Relaxed crystal structures

NaGaCl4 (P212121), relaxed in r2SCAN:
{"group": "P2_12_12_1", "cell": {"a": 6.197, "b": 9.827, "c": 10.286}, "sites": [["Na", "4a", 0.0636, 0.0324, 0.3667], ["Ga", "4a", 0.0396, 0.7391, 0.7127], ["Cl", "4a", 0.1421, 0.5623, 0.6003], ["Cl", "4a", 0.1765, 0.7333, 0.9086], ["Cl", "4a", 0.1759, 0.924, 0.6245], ["Cl", "4a", 0.1865, 0.756, 0.2837]]}
